Relaxed surfaces of FeAlRuV (P4/nmm)

Miller indices refer to the conventional cell with roughly a = 2.9 Å, c = 11.7 Å. A slab's termination, or an adsorbate's site, needn't be the most stable one. Unless it was free, the lattice is the bulk crystal's, which may come from another functional.

A (001) slab (4 Al, 4 Fe, 4 Ru and 4 V atoms, net moment 0.2 μB), relaxed in r2SCAN with the first 10 atoms held:
16
Lattice="2.9745 0 0 0 2.9745 0 0 0 36.5129" pbc="T T F"
Ru 0 1.487 11.524
V 1.487 0 12.944
V 0 1.487 14.521
Ru 1.487 0 15.941
Al 0 1.487 17.496
Fe 1.487 0 19.017
Fe 0 1.487 20.185
Al 1.487 0 21.705
Ru 0 1.487 23.26
V 1.487 0 24.68
Fe 1.487 0 7.317
Fe 0 1.487 8.47
Al 1.487 0 9.974
V 0 1.487 26.229
Ru 1.487 0 27.738
Al 0 1.487 29.098

A (110) slab (20 Al, 20 Fe, 20 Ru and 20 V atoms), relaxed in r2SCAN:
80
Lattice="4.2065 0 0 0 23.473 0 0 0 22.973" pbc="T T F"
Al 3.155 2.152 7.148
Al 1.052 9.585 7.148
Al 3.155 13.888 7.148
Al 1.052 21.321 7.148
Fe 1.052 0.638 7.219
Fe 3.155 11.099 7.219
Fe 1.052 12.374 7.219
Fe 3.155 22.835 7.219
V 3.155 5.045 7.34
V 1.052 6.691 7.34
V 3.155 16.782 7.34
V 1.052 18.428 7.34
Ru 1.052 3.735 7.396
Ru 3.155 8.001 7.396
Ru 1.052 15.472 7.396
Ru 3.155 19.738 7.396
Fe 3.155 0.597 9.325
Fe 1.052 11.139 9.325
Fe 3.155 12.334 9.325
Fe 1.052 22.876 9.325
Al 1.052 2.092 9.386
Ru 3.155 3.678 9.4
V 1.052 5.092 9.395
V 3.155 6.644 9.395
Ru 1.052 8.059 9.4
Al 3.155 9.644 9.386
Al 1.052 13.829 9.386
Ru 3.155 15.414 9.4
V 1.052 16.829 9.395
V 3.155 18.381 9.395
Ru 1.052 19.795 9.4
Al 3.155 21.381 9.386
Fe 1.052 0.572 11.487
Al 3.155 2.074 11.487
Ru 1.052 3.65 11.487
V 3.155 5.074 11.487
V 1.052 6.662 11.487
Ru 3.155 8.087 11.487
Al 1.052 9.663 11.487
Fe 3.155 11.165 11.487
Fe 1.052 12.308 11.487
Al 3.155 13.81 11.487
Ru 1.052 15.386 11.487
V 3.155 16.811 11.487
V 1.052 18.399 11.487
Ru 3.155 19.823 11.487
Al 1.052 21.399 11.487
Fe 3.155 22.901 11.487
Fe 3.155 0.597 13.648
Al 1.052 2.092 13.587
Ru 3.155 3.678 13.573
V 1.052 5.092 13.578
V 3.155 6.644 13.578
Ru 1.052 8.059 13.573
Al 3.155 9.644 13.587
Fe 1.052 11.139 13.648
Fe 3.155 12.334 13.648
Al 1.052 13.829 13.587
Ru 3.155 15.414 13.573
V 1.052 16.829 13.578
V 3.155 18.381 13.578
Ru 1.052 19.795 13.573
Al 3.155 21.381 13.587
Fe 1.052 22.876 13.648
Ru 1.052 3.735 15.578
V 3.155 5.045 15.633
V 1.052 6.691 15.633
Ru 3.155 8.001 15.578
Ru 1.052 15.472 15.578
V 3.155 16.782 15.633
V 1.052 18.428 15.633
Ru 3.155 19.738 15.578
Fe 1.052 0.638 15.754
Al 3.155 2.152 15.825
Al 1.052 9.585 15.825
Fe 3.155 11.099 15.754
Fe 1.052 12.374 15.754
Al 3.155 13.888 15.825
Al 1.052 21.321 15.825
Fe 3.155 22.835 15.754

A (104) slab (20 Al, 20 Fe, 20 Ru and 20 V atoms), relaxed in r2SCAN:
80
Lattice="2.9745 0 0 0 33.4248 0 0 0 23.1283" pbc="T T F"
Fe 1.487 6.877 7.215
Fe 1.487 23.589 7.215
Al 0 8.996 7.275
Al 0 25.709 7.275
Al 1.487 2.72 7.368
Fe 0 4.964 7.377
V 0 13.162 7.423
Al 1.487 19.432 7.368
Fe 0 21.677 7.377
V 0 29.874 7.423
Ru 1.487 11.146 7.503
Ru 1.487 27.859 7.503
Ru 0 0.586 7.569
V 1.487 15.335 7.555
Ru 0 17.298 7.569
V 1.487 32.048 7.555
Fe 1.487 4.687 9.253
Fe 1.487 21.4 9.253
Al 0 6.804 9.356
V 0 10.993 9.444
Al 0 23.516 9.356
V 0 27.705 9.444
Fe 0 2.787 9.52
Ru 1.487 8.93 9.485
V 1.487 13.168 9.532
Fe 0 19.499 9.52
Ru 1.487 25.642 9.485
V 1.487 29.88 9.532
Al 1.487 0.645 9.612
Ru 0 15.204 9.565
Al 1.487 17.358 9.612
Ru 0 31.916 9.565
Fe 1.487 2.539 11.403
Al 0 4.67 11.393
Fe 1.487 19.251 11.403
Al 0 21.382 11.393
Ru 1.487 6.811 11.508
V 0 8.868 11.521
Ru 1.487 23.523 11.508
V 0 25.58 11.521
V 1.487 11.021 11.608
Ru 0 13.078 11.621
V 1.487 27.733 11.608
Ru 0 29.79 11.621
Fe 0 0.637 11.726
Al 1.487 15.219 11.736
Fe 0 17.35 11.726
Al 1.487 31.931 11.736
Al 0 2.531 13.517
Al 0 19.243 13.517
Fe 1.487 0.389 13.608
Ru 1.487 4.685 13.564
V 0 6.721 13.596
Ru 0 10.959 13.643
Fe 1.487 17.102 13.608
Ru 1.487 21.397 13.564
V 0 23.433 13.596
Ru 0 27.671 13.643
V 1.487 8.896 13.684
V 1.487 25.609 13.684
Al 1.487 13.085 13.772
Al 1.487 29.798 13.772
Fe 0 15.202 13.876
Fe 0 31.914 13.876
Ru 1.487 2.59 15.559
V 0 4.554 15.573
Ru 0 8.742 15.625
Ru 1.487 19.303 15.559
V 0 21.266 15.573
Ru 0 25.455 15.625
V 1.487 6.727 15.705
V 1.487 23.439 15.705
Al 0 0.456 15.76
Fe 1.487 14.924 15.751
Al 0 17.169 15.76
Fe 1.487 31.637 15.751
Al 1.487 10.893 15.853
Fe 0 13.012 15.914
Al 1.487 27.605 15.853
Fe 0 29.725 15.914

A (103) slab (20 Al, 20 Fe, 20 Ru and 20 V atoms), relaxed in r2SCAN:
80
Lattice="2.9745 0 0 0 29.4871 0 0 0 26.1696" pbc="T T F"
V 0 3.328 7.51
V 0 18.071 7.51
Ru 1.487 1.304 7.761
Al 0 13.869 7.821
Ru 1.487 16.048 7.761
Al 0 28.613 7.821
Fe 1.487 11.745 8.018
Fe 1.487 26.488 8.018
Fe 0 9.87 8.455
Fe 0 24.613 8.455
Al 1.487 7.619 8.803
Al 1.487 22.363 8.803
Ru 0 5.509 9.177
Ru 0 20.253 9.177
V 1.487 3.539 9.529
V 1.487 18.283 9.529
V 0 1.396 9.692
V 0 16.139 9.692
Ru 1.487 14.087 10
Ru 1.487 28.831 10
Al 0 11.968 10.148
Al 0 26.712 10.148
Fe 1.487 9.855 10.354
Fe 1.487 24.598 10.354
Fe 0 8.025 10.912
Fe 0 22.768 10.912
Al 1.487 5.895 11.228
Al 1.487 20.638 11.228
Ru 0 3.738 11.554
Ru 0 18.482 11.554
V 1.487 1.704 11.849
V 1.487 16.448 11.849
V 0 14.311 12.025
V 0 29.055 12.025
Ru 1.487 12.261 12.28
Ru 1.487 27.005 12.28
Al 0 10.124 12.489
Al 0 24.867 12.489
Fe 1.487 8.018 12.821
Fe 1.487 22.761 12.821
Fe 0 6.167 13.348
Fe 0 20.911 13.348
Al 1.487 4.061 13.68
Al 1.487 18.805 13.68
Ru 0 1.924 13.889
Ru 0 16.667 13.889
V 1.487 14.617 14.145
V 1.487 29.361 14.145
V 0 12.481 14.321
V 0 27.224 14.321
Ru 1.487 10.447 14.616
Ru 1.487 25.19 14.616
Al 0 8.29 14.942
Al 0 23.034 14.942
Fe 1.487 6.16 15.258
Fe 1.487 20.904 15.258
Fe 0 4.33 15.816
Fe 0 19.074 15.816
Al 1.487 2.217 16.021
Al 1.487 16.96 16.021
Ru 0 0.097 16.169
Ru 0 14.841 16.169
V 1.487 12.789 16.478
V 1.487 27.533 16.478
V 0 10.645 16.64
V 0 25.389 16.64
Ru 1.487 8.676 16.993
Ru 1.487 23.419 16.993
Al 0 6.566 17.367
Al 0 21.309 17.367
Fe 1.487 4.315 17.715
Fe 1.487 19.059 17.715
Fe 0 2.44 18.151
Fe 0 17.184 18.151
Al 1.487 0.316 18.349
Al 1.487 15.059 18.349
Ru 0 12.881 18.409
Ru 0 27.624 18.409
V 1.487 10.857 18.66
V 1.487 25.601 18.66
